Relaxed point defects in Ce2ZnZr5N10 (Cm)

Each is one defect in a periodic cell, named by the atoms that it adds and removes. Nearby atoms may have rearranged, and its site needn't be the most stable one. Unless it was free, the lattice is the bulk crystal's, which may come from another functional.

One N vacancy (Ce14N69Zn7Zr35), relaxed in r2SCAN:
125
Lattice="-10.8104 0 -0.0326 27.026 -11.4187 0.0814 4.4645 0 13.1886" pbc="T T T"
N 0.358 -3.214 0.013
N -4.879 -1.558 0.033
N -10.453 0 -0.027
N 22.147 -9.86 0.115
N 16.574 -8.205 0.062
Zn 15.056 -9.671 0.717
Zn -1.159 -1.748 0.668
Zn 9 -8.142 1.084
Zn 14.43 -6.517 1.095
Zn 9.025 -4.902 1.078
Zn 3.595 -3.277 1.068
Zn -7.163 0 1.051
N 7.665 -6.554 1.629
N 2.26 -4.865 1.613
N 2.263 -1.62 1.622
N 18.478 -9.799 1.67
N 13.019 -8.1 1.684
N 7.614 -3.319 1.668
Zr 11.642 -6.449 2.201
Zr 6.237 -4.97 2.185
Zr 0.873 -3.247 2.204
Zr -4.697 -1.789 2.184
Zr -9.968 0 2.177
Zr 22.329 -9.629 2.265
Zr 17.089 -8.171 2.253
N 15.56 -9.808 2.607
N 10.188 -8.132 2.637
N 10.192 -4.852 2.646
N 4.783 -3.286 2.621
N -0.655 -1.611 2.559
N -5.934 0 2.564
N 15.597 -6.567 2.662
Ce 14.188 -8.176 3.94
Ce 8.782 -3.243 3.924
N -3.569 -1.571 4.012
N 23.457 -9.848 4.093
Ce 8.817 -6.504 4.126
N 12.634 -6.512 4.129
Ce 3.412 -4.915 4.109
N 7.228 -4.907 4.113
N 1.837 -3.254 4.113
Ce 3.39 -1.625 4.115
N -9.002 0 4.084
Ce 19.605 -9.793 4.164
N 18.053 -8.165 4.162
Ce -1.909 0 4.199
N 15.548 -9.804 5.545
N 20.952 -8.166 5.549
N 15.552 -6.512 5.547
N 10.147 -4.906 5.531
N 4.737 -3.253 5.5
N -0.667 -1.614 5.496
N -6.079 0 5.468
Zr 22.414 -9.786 6.049
Zr 16.964 -8.137 6.037
Zr 11.602 -6.532 6.039
Zr 6.196 -4.886 6.022
Zr 0.748 -3.282 5.989
Zr -4.612 -1.632 5.968
Zr 0.819 0 6.047
N -3.164 0 6.708
N 18.43 -9.787 6.806
N 13.001 -8.167 6.824
N 7.622 -6.522 6.759
N 13.027 -4.897 6.775
N 7.596 -3.252 6.808
N 2.214 -1.631 6.757
Zr 9.07 -4.899 7.439
Zr 3.66 -3.265 7.412
Zr -1.738 -1.643 7.407
Zr -7.109 0 7.395
Zr 25.288 -9.776 7.489
Zr 19.876 -8.153 7.46
Zr 14.476 -6.519 7.455
N 5.118 -4.888 7.939
N -0.288 -3.265 7.918
N 5.136 -1.623 7.919
N -0.268 0 7.939
N 21.352 -9.796 7.968
N 15.928 -8.154 7.967
N 10.524 -6.53 7.955
Ce 1.051 -1.645 9.246
Ce 17.266 -9.773 9.295
Ce 11.876 -8.161 9.281
Ce 17.264 -6.514 9.341
Ce 11.858 -4.905 9.325
Ce 6.471 -3.258 9.265
Ce -4.311 0 9.263
N 18.866 -8.151 9.425
N 13.457 -6.526 9.434
N 8.052 -4.893 9.417
N 2.65 -3.267 9.376
N -2.71 -1.621 9.399
N 2.642 0 9.372
N 24.316 -9.798 9.48
N 21.344 -9.791 10.819
N 10.507 -6.527 10.804
N 5.102 -4.892 10.788
N 10.506 -3.252 10.837
N 5.129 -1.628 10.77
N -0.255 0 10.766
N 15.912 -8.167 10.854
Zr 3.704 -3.28 11.249
Zr 3.733 0 11.207
Zr 19.92 -8.139 11.298
Zr 9.114 -4.886 11.342
Zr -1.707 -1.661 11.301
Zr 25.319 -9.758 11.382
Zr 14.52 -6.533 11.358
N 18.557 -9.788 12.135
N 2.341 -1.63 12.086
N -3.09 0 12.117
N 13.129 -8.184 12.172
N 18.519 -6.514 12.169
N 13.114 -4.905 12.153
N 7.723 -3.235 12.156
Zr 0.772 0 12.477
Zr 6.179 -1.617 12.646
Zr 22.395 -9.802 12.695
Zr 16.999 -8.156 12.74
Zr 11.546 -6.531 12.667
Zr 6.141 -4.888 12.65
Zr 11.594 -3.263 12.724
N 15.694 -6.506 13.221
N 10.289 -4.913 13.204
